Relaxed structures: In3Se4

In In3Se4, one In atom in 12 (3-fold site) was replaced by Zr or Re. All runs used one cell of 28 atoms, in which the atoms and the lattice relaxed.

In3Se4 (R-3m), relaxed in rVV10 (our DFT code):
{"group": "R-3m", "cell": {"a": 4.09, "c": 38.387}, "sites": [["In", "3a", 0, 0, 0], ["In", "6c", 0, 0, 0.4283], ["Se", "6c", 0, 0, 0.1298], ["Se", "6c", 0, 0, 0.2896]]}

Zr substituting for In (3-fold site) in In3Se4 (R-3m), 1 in 12, relaxed in rVV10 (our DFT code):
{"group": "R3m", "cell": {"a": 8.19, "c": 38.518}, "sites": [["In", "3a", 0, 0, 0.0009], ["In", "3a", 0, 0, 0.427], ["In", "9b", 0.0011, 0.5006, 0.0004], ["In", "9b", 0.0043, 0.5021, 0.5731], ["In", "9b", 0.1667, 0.3333, 0.7619], ["Se", "3a", 0, 0, 0.1296], ["Se", "3a", 0, 0, 0.289], ["Se", "3a", 0, 0, 0.7098], ["Se", "3a", 0, 0, 0.8699], ["Se", "9b", 0.0008, 0.5004, 0.1294], ["Se", "9b", 0.019, 0.5095, 0.2873], ["Se", "9b", 0.1699, 0.3397, 0.0441], ["Se", "9b", 0.1726, 0.3451, 0.2043], ["Zr", "3a", 0, 0, 0.572]]}

Zr substituting for In (3-fold site) in In3Se4 (R-3m), 1 in 12, relaxed in r2SCAN+rVV10 (VASP):
{"group": "R3m", "cell": {"a": 8.01, "c": 38.441}, "sites": [["In", "3a", 0, 0, 0.5748], ["In", "3a", 0, 0, 0.9991], ["In", "9b", 0.1668, 0.3336, 0.9066], ["In", "9b", 0.1673, 0.3346, 0.333], ["In", "9b", 0.1686, 0.3372, 0.7584], ["Se", "3a", 0, 0, 0.1273], ["Se", "3a", 0, 0, 0.291], ["Se", "3a", 0, 0, 0.7103], ["Se", "3a", 0, 0, 0.873], ["Se", "9b", 0.0057, 0.5028, 0.2901], ["Se", "9b", 0.0075, 0.5038, 0.1268], ["Se", "9b", 0.1672, 0.3343, 0.2064], ["Se", "9b", 0.1746, 0.3493, 0.0448], ["Zr", "3a", 0, 0, 0.4265]]}

Re substituting for In (3-fold site) in In3Se4 (R-3m), 1 in 12, spin-polarized, relaxed in rVV10 (our DFT code):
{"group": "R3m", "cell": {"a": 8.2, "c": 37.676}, "sites": [["In", "3a", 0, 0, 0.4977], ["In", "3a", 0, 0, 0.9268], ["In", "9b", 0.0022, 0.5011, 0.4999], ["In", "9b", 0.0033, 0.5017, 0.0692], ["In", "9b", 0.1668, 0.3335, 0.2636], ["Re", "3a", 0, 0, 0.0765], ["Se", "3a", 0, 0, 0.211], ["Se", "3a", 0, 0, 0.3661], ["Se", "3a", 0, 0, 0.6326], ["Se", "3a", 0, 0, 0.7908], ["Se", "9b", 0.005, 0.5025, 0.6312], ["Se", "9b", 0.0361, 0.518, 0.7846], ["Se", "9b", 0.1686, 0.3373, 0.5448], ["Se", "9b", 0.1858, 0.3716, 0.7063]]}

Re substituting for In (3-fold site) in In3Se4 (R-3m), 1 in 12, spin-polarized, relaxed in r2SCAN+rVV10 (VASP):
{"group": "R3m", "cell": {"a": 8.006, "c": 37.743}, "sites": [["In", "3a", 0, 0, 0.4983], ["In", "3a", 0, 0, 0.9253], ["In", "9b", 0.0001, 0.5001, 0.928], ["In", "9b", 0.0018, 0.5009, 0.4997], ["In", "9b", 0.0029, 0.5014, 0.0713], ["Re", "3a", 0, 0, 0.079], ["Se", "3a", 0, 0, 0.2095], ["Se", "3a", 0, 0, 0.3694], ["Se", "3a", 0, 0, 0.6293], ["Se", "3a", 0, 0, 0.7913], ["Se", "9b", 0.0034, 0.5017, 0.6283], ["Se", "9b", 0.03, 0.515, 0.7862], ["Se", "9b", 0.169, 0.3381, 0.5437], ["Se", "9b", 0.1834, 0.3668, 0.7089]]}
